Relaxed structures from a DFT study of CF2 adsorbed on bare wurtzite ZnO(10-10)

They can include metastable forms and reference structures, such as a clean host or a free molecule. Learned potentials proposed many of the starting structures, and made any amorphous part.

A slab (CF2O64Zn64), relaxed in r2SCAN+rVV10 with the first 64 atoms held:
131
Lattice="12.9027 0 0 0 10.3924 0 0 0 26" pbc="T T F"
O 1.611 1.972 5
O 4.837 1.972 5
O 8.062 1.972 5
O 11.288 1.972 5
O 1.611 7.168 5
O 4.837 7.168 5
O 8.062 7.168 5
O 11.288 7.168 5
Zn 1.607 0.163 5.344
Zn 4.833 0.163 5.344
Zn 8.059 0.163 5.344
Zn 11.284 0.163 5.344
Zn 1.607 5.359 5.344
Zn 4.833 5.359 5.344
Zn 8.059 5.359 5.344
Zn 11.284 5.359 5.344
Zn 3.224 2.578 5.815
Zn 6.45 2.578 5.815
Zn 9.675 2.578 5.815
Zn 12.901 2.578 5.815
Zn 3.224 7.774 5.815
Zn 6.45 7.774 5.815
Zn 9.675 7.774 5.815
Zn 12.901 7.774 5.815
O 3.22 4.541 5.964
O 6.446 4.541 5.964
O 9.671 4.541 5.964
O 12.897 4.541 5.964
O 3.22 9.737 5.964
O 6.446 9.737 5.964
O 9.671 9.737 5.964
O 12.897 9.737 5.964
O 0.003 1.941 7.765
O 3.228 1.941 7.765
O 6.454 1.941 7.765
O 9.68 1.941 7.765
O 0.003 7.137 7.765
O 3.228 7.137 7.765
O 6.454 7.137 7.765
O 9.68 7.137 7.765
Zn -0.001 5.179 7.878
Zn 3.225 5.179 7.878
Zn 6.45 5.179 7.878
Zn 9.676 5.179 7.878
Zn -0.001 10.376 7.878
Zn 3.225 10.376 7.878
Zn 6.45 10.376 7.878
Zn 9.676 10.376 7.878
Zn 1.616 2.556 8.675
Zn 4.841 2.556 8.675
Zn 8.067 2.556 8.675
Zn 11.293 2.556 8.675
Zn 1.616 7.752 8.675
Zn 4.841 7.752 8.675
Zn 8.067 7.752 8.675
Zn 11.293 7.752 8.675
O 1.612 4.53 8.758
O 4.838 4.53 8.758
O 8.064 4.53 8.758
O 11.289 4.53 8.758
O 1.612 9.726 8.758
O 4.838 9.726 8.758
O 8.064 9.726 8.758
O 11.289 9.726 8.758
O 1.627 7.119 10.547
O 1.612 1.948 10.571
O 8.055 1.926 10.553
O 11.281 1.93 10.556
O 4.816 1.954 10.572
Zn 11.307 5.144 10.642
Zn 1.624 5.156 10.647
Zn 8.074 5.16 10.627
O 4.833 7.127 10.553
O 8.073 7.131 10.556
O 11.311 7.114 10.558
Zn 8.063 10.346 10.641
Zn 11.283 10.345 10.637
Zn 1.609 10.36 10.633
Zn 4.844 10.368 10.635
Zn 4.821 5.156 10.65
Zn 6.448 2.589 11.438
Zn 9.663 2.567 11.444
Zn 3.221 7.806 11.443
Zn 6.45 7.773 11.428
Zn 9.694 7.768 11.432
Zn 3.213 2.59 11.479
Zn 12.888 2.551 11.45
O 6.458 4.545 11.517
O 9.685 4.527 11.53
Zn 0.029 7.765 11.453
O 6.448 9.731 11.542
O 9.676 9.723 11.546
O 12.901 9.722 11.525
O 3.226 9.768 11.535
O 0.024 4.516 11.599
O 3.212 4.553 11.627
O 6.437 1.927 13.333
O 9.639 1.907 13.342
O 12.825 1.867 13.341
O 0.023 7.089 13.329
O 6.478 7.149 13.341
O 9.683 7.121 13.339
O 3.272 7.206 13.318
O 3.181 1.939 13.407
Zn 3.31 5.247 13.529
Zn 6.5 5.187 13.455
Zn 9.62 5.164 13.469
Zn 12.739 5.168 13.478
Zn 3.209 10.312 13.49
Zn 9.677 10.34 13.498
Zn 12.89 10.271 13.476
Zn 6.461 10.365 13.489
Zn 4.831 2.732 13.99
Zn 8.038 2.736 13.987
Zn 11.239 2.71 14.002
Zn 11.315 7.898 13.975
Zn 4.879 7.987 13.972
Zn 8.089 7.956 13.978
Zn 1.538 2.488 14.087
Zn 1.637 7.827 14.219
O 4.927 4.54 14.256
O 8.056 4.541 14.332
O 11.185 4.518 14.32
O 1.601 9.701 14.298
O 11.277 9.707 14.315
O 4.842 9.799 14.32
O 8.061 9.761 14.327
O 0.993 4.164 14.856
C 2.077 4.91 15.074
F 1.502 6.304 15.594
F 2.68 4.488 16.213
